Relaxed point defects in MnFe3Si4 (R3)

Each is one defect in a periodic cell, named by the atoms that it adds and removes. Nearby atoms may have rearranged, and its site needn't be the most stable one. Unless it was free, the lattice is the bulk crystal's, which may come from another functional.

Ni in place of one Fe atom (Fe26Mn9NiSi36, net moment 44.5 μB), relaxed in r2SCAN:
72
Lattice="3.142 5.4421 7.803 3.142 -5.4421 7.803 6.2839 0 -7.803" pbc="T T T"
Mn 6.288 0.001 -7.748
Fe 7.179 -1.292 -4.025
Fe 4.73 -0.13 -4.033
Fe 6.971 1.418 -4.04
Si 6.278 0.005 -2.269
Fe 6.994 -2.188 -1.42
Fe 4.038 0.485 -1.438
Fe 7.821 1.718 -1.445
Si 8.819 -3.259 -0.653
Si 2.202 -0.547 -0.661
Si 8.484 -0.543 -0.656
Si 4.692 -1.623 -0.648
Si 5.667 2.167 -0.649
Si 7.848 3.815 -0.628
Mn 6.286 -0.02 0.072
Si 6.277 -3.64 0.292
Si 3.15 1.813 0.272
Si 9.419 1.811 0.288
Fe 7.822 -1.876 1.182
Fe 3.879 -0.389 1.173
Fe 7.139 2.282 1.156
Si 8.443 -4.141 1.966
Si 5.653 -1.499 1.989
Si 1.605 0.214 1.955
Si 7.878 0.235 1.957
Si 5.326 1.268 1.982
Si 8.804 3.936 1.962
Mn 6.301 -3.599 2.617
Mn 3.155 1.806 2.62
Mn 9.423 1.817 2.63
Si 3.141 -1.801 2.861
Si 9.455 -1.83 2.857
Si 6.305 3.607 2.86
Ni 7.223 -1.272 3.776
Fe 4.702 -0.131 3.769
Fe 6.972 1.425 3.78
Si 5.691 -5.029 4.539
Si 7.81 -3.442 4.542
Si 5.363 -2.386 4.529
Si 2.553 0.398 4.568
Si 8.843 0.426 4.557
Si 4.678 1.995 4.568
Si 10.954 1.991 4.555
Si 2.233 3.045 4.555
Si 8.497 3.047 4.558
Mn 3.141 -1.825 5.185
Mn 9.45 -1.813 5.213
Mn 6.283 3.636 5.184
Si 6.261 0.013 5.508
Fe 7.011 -2.179 6.342
Fe 4.694 -3.721 6.359
Fe 4.033 0.491 6.378
Fe 10.319 0.475 6.371
Fe 7.829 1.712 6.375
Fe 3.845 3.259 6.379
Si 4.704 -1.613 7.142
Si 5.662 2.177 7.14
Si 8.486 -0.552 7.155
Mn 6.299 0 7.871
Fe 4.016 -3.172 8.97
Fe 7.82 -1.881 8.98
Fe 3.878 -0.39 8.976
Fe 10.175 -0.384 8.991
Fe 7.114 2.258 8.977
Fe 4.679 3.566 8.974
Si 5.659 -1.497 9.767
Si 7.921 0.224 9.78
Si 5.281 1.284 9.783
Fe 7.198 -1.301 11.565
Fe 4.711 -0.148 11.57
Fe 6.954 1.433 11.572
Si 6.286 -0.001 13.313
